Relaxed surfaces of LuTaSn2Os4 (P4/mmm)

Miller indices refer to the conventional cell with roughly a = 4.5 Å, c = 6.5 Å. A slab's termination, or an adsorbate's site, needn't be the most stable one. Unless it was free, the lattice is the bulk crystal's, which may come from another functional.

A (112) slab (5 Lu, 20 Os, 10 Sn and 5 Ta atoms), relaxed in r2SCAN:
40
Lattice="6.4284 0 0 0 9.1315 0 0 0 24.496" pbc="T T F"
Sn 3.214 0.343 7.331
Lu 0 4.948 7.43
Sn 3.214 4.415 7.51
Os 1.22 2.278 7.739
Os 5.209 2.278 7.739
Os 1.921 7.02 7.848
Os 4.507 7.02 7.848
Ta 0 8.896 7.778
Lu 3.214 2.341 9.87
Sn 0 6.876 9.943
Os 1.6 9.13 9.874
Os 4.828 9.13 9.874
Os 1.592 4.692 9.978
Os 4.837 4.692 9.978
Sn 0 2.368 10.081
Ta 3.214 6.911 10.054
Lu 0 0.081 12.248
Sn 3.214 0.081 12.248
Ta 0 4.646 12.248
Sn 3.214 4.646 12.248
Os 1.611 6.861 12.208
Os 4.817 6.861 12.208
Os 1.611 2.432 12.288
Os 4.817 2.432 12.288
Ta 3.214 2.381 14.442
Sn 0 6.925 14.415
Os 1.592 4.601 14.518
Os 4.837 4.601 14.518
Os 1.6 0.163 14.622
Os 4.828 0.163 14.622
Sn 0 2.416 14.553
Lu 3.214 6.952 14.626
Os 1.921 2.272 16.648
Os 4.507 2.272 16.648
Ta 0 0.397 16.718
Os 1.22 7.015 16.757
Os 5.209 7.015 16.757
Sn 3.214 4.878 16.986
Lu 0 4.344 17.066
Sn 3.214 8.949 17.165

A (100) slab (3 Lu, 12 Os, 6 Sn and 3 Ta atoms), relaxed in r2SCAN with the first 8 atoms held:
24
Lattice="4.5456 0 0 0 6.4854 0 0 0 26.6039" pbc="T T F"
Lu 0 0 12.166
Os 2.273 1.71 12.166
Sn 0 3.243 12.166
Os 2.273 4.775 12.166
Sn 2.273 0 14.438
Os 0 1.71 14.438
Ta 2.273 3.243 14.438
Os 0 4.775 14.438
Sn 0 3.243 7.289
Lu 0 0 7.483
Os 2.273 1.891 7.799
Os 2.273 4.594 7.799
Sn 2.273 0 9.841
Os 0 1.69 9.861
Ta 2.273 3.243 9.94
Os 0 4.795 9.861
Lu 0 0 16.73
Os 2.273 1.715 16.713
Sn 0 3.243 16.721
Os 2.273 4.771 16.713
Os 0 1.658 18.906
Ta 2.273 3.243 18.873
Os 0 4.827 18.906
Sn 2.273 0 19.208

A (001) slab (2 Lu, 8 Os, 4 Sn and 2 Ta atoms), relaxed in r2SCAN with the first 8 atoms held:
16
Lattice="4.5456 0 0 0 4.5456 0 0 0 26.5008" pbc="T T F"
Os 2.273 0 10.685
Os 0 2.273 10.685
Lu 0 0 12.395
Sn 2.273 2.273 12.395
Os 2.273 0 14.105
Os 0 2.273 14.105
Sn 0 0 15.638
Ta 2.273 2.273 15.638
Os 2.273 0 7.758
Os 0 2.273 7.758
Sn 0 0 9.144
Ta 2.273 2.273 9.061
Os 2.273 0 17.193
Os 0 2.273 17.193
Lu 0 0 18.944
Sn 2.273 2.273 18.905

A (103) slab (12 Lu, 48 Os, 24 Sn and 12 Ta atoms), relaxed in r2SCAN:
96
Lattice="9.0911 0 0 0 15.1003 0 0 0 26.9536" pbc="T T F"
Sn 0.229 5.207 7.346
Sn 2.229 13.009 7.622
Os 4.837 5.542 8.117
Os 6.786 13.336 8.181
Os 9.01 7.76 8.299
Os 2.218 0.476 8.445
Lu 0.019 10.815 8.415
Lu 4.494 10.944 8.472
Ta 2.161 3.201 8.698
Ta 6.717 3.773 8.654
Os 7.065 6.241 8.896
Os 2.367 5.854 8.953
Os 4.547 13.617 9.078
Os 9.013 13.584 9.084
Sn 8.946 1.264 9.35
Sn 4.568 1.278 9.364
Sn 2.263 8.78 9.462
Sn 6.825 8.963 9.526
Os 4.347 3.937 9.878
Os 9.085 4.001 9.904
Os 2.254 11.609 10.114
Os 6.821 11.675 10.06
Lu 4.578 6.915 10.441
Ta 6.789 14.451 10.497
Ta 2.234 14.393 10.608
Lu 0.117 6.799 10.666
Os 6.771 2.06 10.803
Os 2.219 2.004 10.972
Os 0.011 9.654 11.082
Os 4.57 9.69 11.06
Sn 6.814 4.856 11.548
Sn 0.006 12.366 11.517
Sn 4.508 12.392 11.49
Sn 2.284 4.82 11.569
Os 4.498 15.098 11.915
Os 9.067 15.091 11.914
Os 2.333 7.637 12.133
Os 6.841 7.615 12.065
Lu 4.504 2.761 12.487
Lu 9.07 2.76 12.468
Ta 2.285 10.317 12.452
Ta 6.838 10.304 12.468
Os 6.794 13.059 12.838
Os 2.254 13.028 12.957
Os 0.008 5.539 13.141
Os 4.559 5.587 13.065
Sn 6.785 0.744 13.424
Sn 2.239 0.722 13.53
Sn 0.038 8.269 13.49
Sn 4.584 8.297 13.464
Os 4.553 11.028 13.813
Os 0.014 10.979 13.889
Os 6.8 3.538 13.997
Os 2.249 3.507 14.116
Ta 6.831 6.249 14.501
Ta 2.293 6.262 14.485
Lu 4.524 13.806 14.485
Lu 9.05 13.805 14.467
Os 6.879 8.929 14.82
Os 2.296 8.951 14.889
Os 4.521 1.475 15.039
Os 9.044 1.468 15.039
Sn 4.551 4.201 15.436
Sn 2.269 11.71 15.405
Sn 6.83 11.746 15.385
Sn 9.054 4.174 15.463
Os 0.025 6.877 15.894
Os 4.556 6.912 15.871
Os 6.765 14.562 15.981
Os 2.226 14.507 16.151
Ta 6.779 2.173 16.346
Lu 4.662 9.767 16.288
Ta 2.243 2.115 16.456
Lu 0.033 9.651 16.513
Os 6.799 4.957 16.84
Os 2.275 4.891 16.893
Os 4.54 12.565 17.049
Os 8.893 12.63 17.075
Sn 2.279 7.603 17.428
Sn 6.808 7.786 17.492
Sn 0.022 0.188 17.59
Sn 4.401 0.202 17.604
Os 0.001 2.95 17.875
Os 4.468 2.982 17.869
Os 6.913 10.712 18
Os 2.52 10.325 18.057
Ta 2.172 12.793 18.299
Ta 6.707 13.365 18.256
Os 6.764 0.99 18.508
Lu 9.04 5.622 18.481
Lu 4.564 5.752 18.539
Os 4.464 8.806 18.655
Os 2.24 3.23 18.773
Os 0.291 11.024 18.836
Sn 6.775 3.557 19.332
Sn 4.775 11.36 19.608

A (113) slab (12 Lu, 48 Os, 24 Sn and 12 Ta atoms), relaxed in r2SCAN:
96
Lattice="6.4284 0 0 0 23.2414 0 0 0 26.0029" pbc="T T F"
Lu 0 9.217 7.649
Sn 0 20.889 7.754
Sn 0 1.621 8.146
Sn 3.214 13.729 8.201
Os 1.945 11.206 8.308
Os 4.483 11.206 8.308
Os 1.87 22.842 8.326
Os 4.559 22.842 8.326
Ta 0 13.017 8.551
Ta 3.214 2.03 8.675
Os 1.374 3.857 9.03
Os 5.055 3.857 9.03
Os 1.228 15.482 8.991
Os 5.2 15.482 8.991
Sn 0 6.345 9.24
Lu 3.214 6.255 9.169
Lu 0 18.084 9.231
Sn 3.214 17.839 9.256
Os 1.58 8.557 9.919
Os 4.848 8.557 9.919
Os 1.686 20.219 9.957
Os 4.742 20.219 9.957
Sn 0 10.717 10.339
Ta 0 22.439 10.278
Ta 3.214 10.69 10.465
Sn 3.214 22.388 10.518
Os 1.597 1.367 10.683
Os 4.832 1.367 10.683
Os 1.608 12.932 10.661
Os 4.821 12.932 10.661
Lu 3.214 15.238 11.079
Sn 3.214 3.693 11.17
Lu 0 3.632 11.295
Sn 0 15.235 11.341
Os 1.624 5.933 11.666
Os 4.804 5.933 11.666
Os 1.617 17.537 11.679
Os 4.811 17.537 11.679
Ta 0 8.041 12.064
Sn 3.214 8.073 12.103
Sn 0 19.708 12.066
Ta 3.214 19.666 12.104
Os 1.563 10.256 12.518
Os 4.865 10.256 12.518
Os 1.537 21.909 12.527
Os 4.891 21.909 12.527
Sn 0 0.957 13.014
Lu 3.214 0.969 13.011
Lu 0 12.556 12.992
Sn 3.214 12.568 12.989
Os 1.651 3.269 13.485
Os 4.778 3.269 13.485
Os 1.677 14.857 13.476
Os 4.752 14.857 13.476
Sn 0 5.453 13.9
Ta 3.214 5.484 13.939
Ta 0 17.1 13.899
Sn 3.214 17.059 13.936
Os 1.59 7.593 14.337
Os 4.838 7.593 14.337
Os 1.597 19.23 14.324
Os 4.831 19.23 14.324
Lu 3.214 9.894 14.708
Sn 3.214 21.531 14.662
Sn 0 9.832 14.832
Lu 0 21.529 14.924
Os 1.606 0.594 15.342
Os 4.822 0.594 15.342
Os 1.618 12.159 15.319
Os 4.811 12.159 15.319
Ta 0 2.836 15.538
Sn 0 14.379 15.485
Sn 3.214 2.809 15.664
Ta 3.214 14.328 15.725
Os 1.528 16.548 16.046
Os 4.9 16.548 16.046
Os 1.634 4.969 16.084
Os 4.795 4.969 16.084
Sn 0 18.927 16.746
Sn 3.214 7.181 16.763
Lu 0 7.27 16.833
Lu 3.214 18.683 16.772
Os 1.841 9.669 16.973
Os 4.588 9.669 16.973
Os 1.986 21.285 17.012
Os 4.442 21.285 17.012
Ta 0 11.495 17.328
Ta 3.214 0.508 17.452
Os 1.269 2.319 17.695
Os 5.16 2.319 17.695
Os 1.345 13.925 17.677
Os 5.084 13.925 17.677
Sn 0 23.038 17.802
Sn 3.214 11.904 17.857
Sn 3.214 15.877 18.249
Lu 3.214 4.308 18.354
